Relaxed surfaces of Bi3In2Ga3O12 (Ia-3d)

Miller indices refer to the conventional cell with roughly a = 12.8 Å. A slab's termination, or an adsorbate's site, needn't be the most stable one. Unless it was free, the lattice is the bulk crystal's, which may come from another functional.

A (321) slab (36 Bi, 36 Ga, 24 In and 144 O atoms), relaxed in r2SCAN with the first 95 atoms held:
240
Lattice="11.1178 0 0 -3.7059 27.7327 0 0 0 26.3015" pbc="T T F"
O -2.816 27.608 11.044
O 1.901 24.724 11.095
O 3.658 6.202 11.27
O 2.352 8.833 11.306
O 9.217 5.899 11.62
O 7.364 11.437 11.597
O 1.805 11.892 11.685
O 5.059 13.618 11.688
Ga 6.485 1.238 11.781
Ga 4.632 4.705 11.781
O 4.596 10.481 11.827
Bi -0.926 15.104 11.781
O 1.353 16.015 11.828
Bi 8.338 18.571 11.781
O 1.341 19.145 11.835
O 4.218 19.124 11.944
O 6.449 5.005 12.031
O 3.206 27.181 12.038
O 4.669 24.633 12.074
O 4.669 1.171 12.166
Ga 0.926 3.467 12.209
In 1.853 6.933 12.209
In 7.412 6.933 12.209
Ga 2.779 10.4 12.209
Ga 4.632 17.333 12.209
In 0 20.8 12.209
In 5.559 20.8 12.209
Ga 6.485 24.266 12.209
O -0.963 12.695 12.253
O 6.449 16.966 12.345
O 8.375 8.861 12.388
O 7.911 14.418 12.381
O 6.9 22.475 12.475
O 10.228 3.385 12.592
Ga -0.926 9.162 12.638
Ga 8.338 12.628 12.638
O -1.341 22.454 12.584
Bi 2.779 23.028 12.638
O -1.353 25.584 12.591
Bi 0.926 26.495 12.638
O 9.764 0.249 12.731
O 1.901 1.974 12.734
O 7.46 2.429 12.822
O 5.607 7.968 12.799
O 1.353 5.033 13.113
O 0.048 7.665 13.149
O -1.901 16.875 13.324
O 2.816 13.991 13.375
O 4.205 4.033 13.459
Bi 6.485 10.152 13.496
Ga 4.632 13.619 13.496
O -1.341 19.648 13.455
O 6.9 19.732 13.527
Ga -0.926 24.018 13.496
Bi -2.779 27.485 13.496
O 6.912 25.384 13.631
O 3.658 17.027 13.761
O 1.341 21.302 13.83
O 4.218 21.407 13.793
O 0.89 24.309 13.758
In 3.706 1.981 13.925
In 9.265 1.981 13.925
Bi 10.191 5.447 13.925
Bi 0.926 12.381 13.925
In 1.853 15.847 13.925
In 7.412 15.847 13.925
Bi 2.779 19.314 13.925
Bi 4.632 26.247 13.925
O 2.365 10.393 14.02
O 2.816 7.385 14.092
O -0.512 10.288 14.057
O 0.048 14.668 14.089
O 7.911 6.311 14.219
O 7.923 11.963 14.323
Bi 6.485 4.209 14.354
Ga 4.632 7.676 14.354
O 5.047 12.047 14.395
Ga -0.926 18.076 14.354
Bi -2.779 21.542 14.354
O -0.499 27.662 14.391
O 5.607 14.819 14.526
O 0.89 17.704 14.475
O 3.658 24.03 14.701
O 2.352 26.662 14.737
O -0.048 1.533 15.028
O 5.511 1.988 15.116
O 8.765 3.713 15.119
O -1.901 23.727 15.051
Bi 2.779 5.2 15.212
Bi 0.926 8.666 15.212
Ga 6.485 19.066 15.212
Ga 4.632 22.533 15.212
O 8.302 0.576 15.258
O 5.059 6.111 15.259
O 5.047 9.241 15.266
O 10.106 0.187 7.265
O -0.469 15.949 7.602
Ga 0.602 0.011 7.989
O 4.504 1.366 8.322
O 3.42 21.53 8.29
Bi 8.361 0.617 8.439
O 1.342 1.613 8.386
O 2.71 15.118 8.366
O -2.434 26.181 8.445
O 4.62 6.359 8.578
Ga 0.931 15.484 8.635
Bi 6.546 24.732 8.567
O 3.418 9.491 8.742
O 6.94 4.453 8.774
O 1.033 11.097 8.828
Ga 2.82 11.153 8.838
In -1.845 16.741 8.802
O 4.548 18.645 8.757
O 6.5 22.613 8.795
O 2.867 26.801 8.822
In 5.619 2.933 8.937
In 3.494 16.905 8.941
In 0.011 3.028 8.999
Ga 1.266 27.519 9.04
Ga 6.304 6.088 9.113
O 7.428 17.57 9.053
Ga 4.679 22.503 9.131
O 4.494 24.355 9.102
O 9.957 4.632 9.209
Ga 8.348 13.222 9.192
O 9.894 7.873 9.322
O 9.32 11.774 9.265
O 6.576 13.323 9.264
O 1.475 17.321 9.292
Ga 6.223 18.86 9.328
Bi 2.882 5.389 9.391
Bi 0.804 8.839 9.485
O 6.173 10.059 9.54
O 3.758 12.49 9.495
O 8.783 14.895 9.722
O 5.455 26.921 9.819
O 9.732 1.754 9.922
Bi 2.829 20.311 9.885
O -0.96 23.854 9.897
O 0.525 14.118 9.955
O 6.905 1.785 10.075
Ga 10.224 6.257 10.065
O 7.036 7.374 10.096
Bi 8.259 9.641 10.131
O 4.185 3.737 10.238
O -0.004 26.951 10.186
O 0.992 6.52 10.267
Bi 4.687 8.676 10.332
O 1.444 3.48 10.441
In 5.57 11.874 10.445
In -0.016 12.006 10.425
Ga 0.714 23.569 10.351
In -1.824 25.736 10.443
O 6.741 20.119 10.486
In 3.725 25.733 10.513
Bi 2.68 1.451 10.613
O -0.996 17.334 10.649
Bi -2.683 22.124 10.62
O 7.346 24.738 10.583
O 4.284 16.218 10.739
O 1.249 21.886 10.727
Bi 6.431 15.148 10.757
O -1.577 20.332 10.805
O 4.179 21.745 10.829
Bi 2.738 14.057 10.91
Ga 10.179 0.248 10.988
O -0.368 9.898 10.989
Ga 0.854 17.616 11.011
Bi 8.428 3.775 11.094
O 7.9 9.216 15.106
O 4.685 19.065 15.416
O 6.489 22.809 15.425
O 8.447 14.92 15.518
O 7.143 17.366 15.453
O 2.726 2.913 15.61
Ga 8.263 7.48 15.621
O -2.66 26.635 15.587
Ga 6.535 0.499 15.721
O 10.054 7.012 15.685
In 3.599 10.788 15.71
In 9.207 10.831 15.683
Ga -0.89 14.493 15.698
Ga 0.963 21.385 15.683
In 1.805 24.804 15.665
In 7.205 24.937 15.725
O 0.516 4.595 15.757
O 5.379 25.841 15.896
O 2.223 15.637 16.027
O -0.884 21.242 15.954
Ga 0.917 2.745 16.104
O 2.126 12.359 16.082
O -0.633 12.7 16.067
O -1.396 18.219 16.15
Ga -0.927 26.993 16.132
O 1.907 19.886 16.195
O 7.381 20.349 16.196
Bi 6.285 12.841 16.275
Bi 4.674 16.424 16.419
O 1.218 22.993 16.469
O -0.029 25.449 16.52
O 2.624 9.173 16.645
O -0.179 10.046 16.603
O 6.518 4.301 16.744
O 4.297 21.823 16.837
O -0.47 15.758 16.935
Bi 1.152 17.361 16.876
Ga 8.315 3.775 17.034
O 7.671 11.278 17.034
Ga 2.662 14.021 17.024
O 7.177 7.401 17.072
O 4.956 11.384 17.138
O 4.429 14.342 17.122
Bi 8.482 16.58 17.142
Bi 9.857 0.778 17.159
In 3.828 19.835 17.204
Bi -1.099 23.494 17.162
O 5.72 0.311 17.309
O 2.856 0.666 17.256
O 3.401 5.713 17.29
In -0.285 5.846 17.333
In 5.551 6.074 17.313
In -1.952 19.939 17.291
Bi 4.453 1.935 17.353
Bi 6.203 9.453 17.388
O 1.119 7.253 17.537
O 3.226 17.773 17.517
O 7.878 24.097 17.49
O 8.292 2.043 17.561
O 0.087 2.327 17.627
Ga 2.925 7.566 17.599
Bi 0.576 11.877 17.7
Bi 6.68 22.217 17.73
O 9.173 5.028 17.994
O 6.072 16.808 18.088
O 4.662 7.854 18.185
O 1.476 13.714 18.309
O -2.422 21.659 18.27
O 8.268 18.508 18.537
Ga 6.45 18.473 18.612
O 5.422 19.894 18.604
